Relaxed structures from a DFT study of the gas-phase ligand exchange Ir(acac)(CO)2 + AlH3 → IrH(CO)2 + AlH2(acac); acac: acetylacetonate

They can include metastable forms and fragments. Learned potentials proposed many of the starting structures.

The reactants' complex (1 Al, 7 C, 10 H, 1 Ir and 4 O atoms, singlet), relaxed in ωB97X-D3(BJ):
23
pbc="F F F"
Ir 0.496 0.861 -1.671
C 0.448 -3.377 -0.673
H 1.04 -3.623 -1.565
H 0.846 -3.896 0.209
H -0.584 -3.728 -0.842
C 0.408 -1.886 -0.479
O 0.417 -1.192 -1.532
C 0.339 -1.363 0.844
H 0.479 -2.065 1.665
C -0.006 -0.072 1.178
C -0.158 0.34 2.609
H 0.417 1.261 2.786
H -1.216 0.577 2.805
H 0.173 -0.452 3.291
O -0.259 0.87 0.289
C 1.181 0.745 -3.373
O 1.611 0.651 -4.428
C 0.633 2.71 -1.789
O 0.766 3.839 -1.879
Al -1.604 2.294 0.607
H -1.941 2.695 -0.9
H -2.737 1.471 1.387
H -0.749 3.342 1.463

The products' complex (1 Al, 7 C, 10 H, 1 Ir and 4 O atoms, singlet), relaxed in ωB97X-D3(BJ):
23
pbc="F F F"
Ir 1.345 1.598 -1.002
C -1.825 -2.394 -0.349
H -2.13 -2.309 -1.403
H -1.344 -3.377 -0.229
H -2.71 -2.333 0.296
C -0.809 -1.317 -0.06
O 0.219 -1.36 -0.819
C -1.064 -0.421 0.986
H -1.944 -0.668 1.581
C -0.359 0.716 1.452
C -0.75 1.29 2.793
H 0.119 1.21 3.464
H -0.978 2.36 2.68
H -1.604 0.771 3.247
O 0.572 1.357 0.88
C 2.272 1.845 -2.579
O 2.867 1.985 -3.545
C -0.416 1.486 -1.868
O -1.393 1.315 -2.425
Al 1.946 -0.794 -0.923
H 2.811 1.484 -0.299
H 2.638 -1.202 0.45
H 2.538 -1.243 -2.328
